Relaxed surfaces of BaCdH4 (Pnma)

Miller indices refer to the conventional cell with roughly a = 9.3 Å, b = 5.4 Å, c = 7.4 Å. A slab's termination, or an adsorbate's site, needn't be the most stable one. Unless it was free, the lattice is the bulk crystal's, which may come from another functional.

A (210) slab (12 Ba, 12 Cd and 48 H atoms), relaxed in r2SCAN:
72
Lattice="7.3162 0 0 0 14.2995 0 0 0 26.6266" pbc="T T F"
H 5.969 0.785 7.945
H 5.006 7.935 7.945
H 4.774 3.647 8.621
H 6.201 10.797 8.621
Cd 5.973 2.262 8.939
Cd 5.001 9.412 8.939
H 2.644 0.504 9.121
H 1.014 7.654 9.121
H 0.119 3.298 9.355
H 3.539 10.448 9.355
H 3.451 5.693 9.517
Ba 6.055 5.946 9.453
H 0.208 12.842 9.517
Ba 4.92 13.096 9.453
Ba 2.678 3.05 10.247
Cd 2.194 6.764 10.187
Ba 0.981 10.2 10.247
Cd 1.464 13.913 10.187
H 5.128 1.513 10.497
H 5.846 8.663 10.497
H 1.076 5.484 10.99
H 2.582 12.633 10.99
H 4.841 4.117 11.417
H 6.133 11.267 11.417
H 1.054 0.795 11.526
H 2.604 7.945 11.526
H 6.02 6.615 12.139
H 4.954 13.765 12.139
H 1.221 3.498 12.612
H 2.438 10.648 12.612
H 3.608 1.864 12.834
Cd 4.988 5.237 12.81
H 0.051 9.014 12.834
Cd 5.986 12.386 12.81
Ba 6.26 1.762 12.923
Ba 4.714 8.912 12.923
Ba 1.056 6.12 13.704
Ba 2.602 13.27 13.704
Cd 2.328 2.646 13.816
H 3.709 6.018 13.793
Cd 1.33 9.796 13.816
H 7.266 13.168 13.793
H 6.096 4.384 14.014
H 4.879 11.534 14.014
H 1.296 1.267 14.487
H 2.362 8.417 14.487
H 6.262 7.087 15.101
H 4.712 14.237 15.101
H 2.475 3.765 15.21
H 1.183 10.915 15.21
H 6.24 2.399 15.636
H 4.734 9.549 15.636
H 2.188 6.369 16.129
H 1.47 13.519 16.129
Cd 5.122 1.119 16.439
Ba 4.639 4.832 16.38
Cd 5.852 8.269 16.439
Ba 6.336 11.982 16.38
H 3.866 2.19 17.11
H 7.109 9.34 17.11
Ba 1.262 1.937 17.174
Ba 2.396 9.086 17.174
H 7.197 4.584 17.272
H 3.777 11.734 17.272
H 6.302 0.229 17.505
H 4.672 7.379 17.505
Cd 1.343 5.621 17.688
Cd 2.315 12.77 17.688
H 2.542 4.235 18.005
H 1.116 11.385 18.005
H 1.347 7.097 18.681
H 2.311 14.247 18.681

A (001) slab (8 Ba, 8 Cd and 32 H atoms), relaxed in r2SCAN:
48
Lattice="5.4427 0 0 0 9.2726 0 0 0 30.2577" pbc="T T F"
H 4.082 6.566 7.966
H 4.082 3.407 8.746
Cd 4.082 5.147 9.085
Ba 1.361 7.572 9.132
H 0.196 0.703 9.161
H 2.525 0.703 9.161
Cd 4.082 0.534 10.063
H 0.081 5.452 10.235
H 2.64 5.452 10.235
Ba 1.361 2.919 10.354
H 4.082 8.034 10.566
H 4.082 1.871 11.302
H 1.361 7.447 11.659
H 1.361 1.289 12.434
Ba 4.082 6.349 12.585
H 2.799 3.858 12.696
H 5.365 3.858 12.696
Cd 1.361 8.812 12.844
Cd 1.361 4.167 13.805
H 2.817 8.499 13.913
H 5.347 8.499 13.913
Ba 4.082 1.728 13.989
H 1.361 5.924 14.167
H 1.361 2.828 15.004
H 4.082 6.445 15.254
H 4.082 3.349 16.09
H 0.096 0.773 16.344
H 2.626 0.773 16.344
Ba 1.361 7.545 16.269
Cd 4.082 5.106 16.453
Cd 4.082 0.461 17.414
H 0.078 5.415 17.562
H 2.644 5.415 17.562
Ba 1.361 2.924 17.673
H 4.082 7.983 17.824
H 4.082 1.825 18.599
H 1.361 7.401 18.956
H 1.361 1.238 19.691
Ba 4.082 6.354 19.904
H 2.803 3.82 20.023
H 5.361 3.82 20.023
Cd 1.361 8.738 20.195
Ba 4.082 1.7 21.126
H 2.917 8.57 21.097
H 5.247 8.57 21.097
Cd 1.361 4.126 21.173
H 1.361 5.865 21.512
H 1.361 2.707 22.292

A (110) slab (12 Ba, 12 Cd and 48 H atoms), relaxed in r2SCAN:
72
Lattice="7.3162 0 0 0 10.752 0 0 0 30.8242" pbc="T T F"
H 2.801 1.667 7.896
H 6.265 8.733 8.71
H 0.12 0.425 8.797
Ba 4.828 0.192 8.893
H 5.159 5.781 8.966
Cd 1.523 1.527 9.153
Cd 5.104 7.479 9.457
H 3.627 8.611 9.479
H 1.171 6.113 10.212
H 1.064 2.893 10.265
H 2.565 0.436 10.37
Ba 1.038 8.817 10.531
H 5.067 2.032 10.896
Ba 6.351 4.554 11.067
H 5.924 7.354 11.178
H 6.1 10.179 11.192
H 3.72 4.428 11.302
Cd 2.423 5.643 11.474
Cd 6 0.983 12.136
H 2.727 7.29 12.217
Ba 2.606 2.185 12.584
H 2.434 10.112 12.646
H 1.303 4.68 12.68
H 7.302 1.952 12.872
H 0.116 8.564 13.164
H 6.15 5.912 13.411
Ba 4.784 8.434 13.403
H 4.842 0.566 13.504
H 4.776 3.331 13.705
Cd 1.347 9.573 14.024
Cd 4.991 4.945 14.489
H 1.284 3.188 14.865
H 3.71 6.123 14.88
Ba 1.098 5.995 15.137
H 2.406 8.468 15.054
H 0.962 0.164 15.152
Ba 6.218 1.733 15.688
H 6.354 7.565 15.672
H 4.91 10.012 15.771
H 3.606 1.606 15.945
H 6.032 4.54 15.96
Cd 2.325 2.783 16.335
Cd 5.97 8.907 16.8
H 2.54 4.397 17.119
H 2.474 7.162 17.32
H 1.167 1.816 17.414
Ba 2.533 10.046 17.421
H 7.201 9.916 17.66
H 0.014 5.776 17.952
H 6.013 3.048 18.144
Ba 4.711 5.544 18.24
H 4.882 8.368 18.178
H 4.589 0.438 18.607
Cd 1.316 6.745 18.688
Cd 4.893 2.085 19.351
H 3.596 3.3 19.522
H 1.393 0.374 19.646
H 1.216 8.301 19.632
Ba 0.966 3.174 19.757
H 2.25 5.696 19.929
Ba 6.278 9.663 20.293
H 4.751 7.292 20.454
H 6.145 1.615 20.612
H 6.252 4.835 20.559
H 3.689 9.869 21.345
Cd 2.212 0.25 21.367
Cd 5.793 6.201 21.671
H 2.157 1.947 21.859
Ba 2.488 7.536 21.931
H 7.197 7.303 22.028
H 1.051 9.747 22.114
H 4.516 6.061 22.928

A (211) slab (16 Ba, 16 Cd and 64 H atoms), relaxed in r2SCAN with the first 40 atoms held:
96
Lattice="9.1187 0 0 -2.6214 12.7381 0 0 0 29.2655" pbc="T T F"
Ba 0.061 6.808 12.311
H -1.635 8.838 12.49
Cd 1.872 10.001 12.509
H -1.885 11.73 12.478
H 0.428 1.761 12.592
Cd -0.561 3.215 12.951
H 4.925 4.882 12.987
Ba 4.498 12.57 12.955
H 6.815 2.63 13.1
Cd 3.183 4.296 13.135
Ba 4.62 7.679 13.132
H 2.193 5.751 13.494
H 1.885 8.52 13.609
Cd -1.872 10.249 13.577
H 1.635 11.411 13.596
Ba 2.56 0.704 13.776
H 5.504 10.136 14.17
H -0.324 4.385 14.295
H 6.752 6.561 14.258
H 5.296 1.23 14.586
H 3.195 3.287 14.679
H 8.816 0.133 14.971
H -0.882 10.694 15.008
H 0.366 7.12 15.095
Ba 5.931 3.813 15.49
H 4.235 5.844 15.669
Cd -1.377 7.006 15.688
H 3.985 8.736 15.657
H 3.677 11.505 15.771
Cd 5.309 0.221 16.13
Ba 1.25 9.576 16.133
H 1.676 1.887 16.166
Cd -0.066 1.302 16.314
Ba 1.372 4.685 16.311
H 0.945 12.374 16.279
H 8.063 2.757 16.673
H 7.755 5.526 16.788
Cd 3.998 7.255 16.756
H -1.614 8.417 16.775
Ba 5.809 10.448 16.955
H 4.258 12.063 7.949
H 2.71 7.515 8.248
H 0.638 0.327 8.77
H 6.428 5.769 8.776
Cd 7.914 0.281 9.038
H 3.879 2.084 9.241
H 1.283 11.649 9.22
Ba 3.338 9.853 9.302
H 3.503 4.685 9.495
H 7.673 2.016 9.592
Cd 2.658 6.307 9.578
H 5.77 8.875 9.597
Cd 6.68 7.241 9.738
Ba 1.33 2.863 9.876
H -0.791 8.06 9.952
Cd 4.014 0.49 10.113
H 1.05 5.571 10.127
Ba -1.276 10.713 10.094
Ba 5.738 3.773 10.529
H 5.281 11.754 10.499
H 3.149 7.476 10.974
H 0.971 9.624 11.018
H 2.373 0.421 11.061
H 5.306 0.814 11.356
H -0.604 4.202 11.398
H 6.415 6.48 11.475
H 3.011 3.036 11.86
H 3.651 10.129 11.946
H 2.22 7.127 17.319
H 5.48 1.481 17.405
H -0.545 10.775 17.79
H -0.023 0.316 17.867
H 3.186 3.703 17.909
H 6.118 4.097 18.204
H 4.899 7.632 18.247
H 2.721 9.779 18.291
Ba 2.753 0.744 18.736
H 0.589 5.502 18.767
H 4.82 11.685 19.139
Cd 4.478 4.028 19.152
Ba 7.147 6.543 19.171
H 6.661 9.195 19.314
Ba 7.161 1.655 19.389
Cd -0.81 10.014 19.527
H 0.819 2.501 19.673
H 0.1 8.381 19.669
Cd 3.212 10.948 19.688
H 2.367 12.571 19.77
H 4.612 2.434 20.024
H 4.587 5.607 20.045
Ba 2.532 7.403 19.963
Cd 0.578 4.236 20.227
H 7.854 4.191 20.495
H -0.558 11.487 20.49
H 3.16 9.74 21.018
H 1.612 5.193 21.317
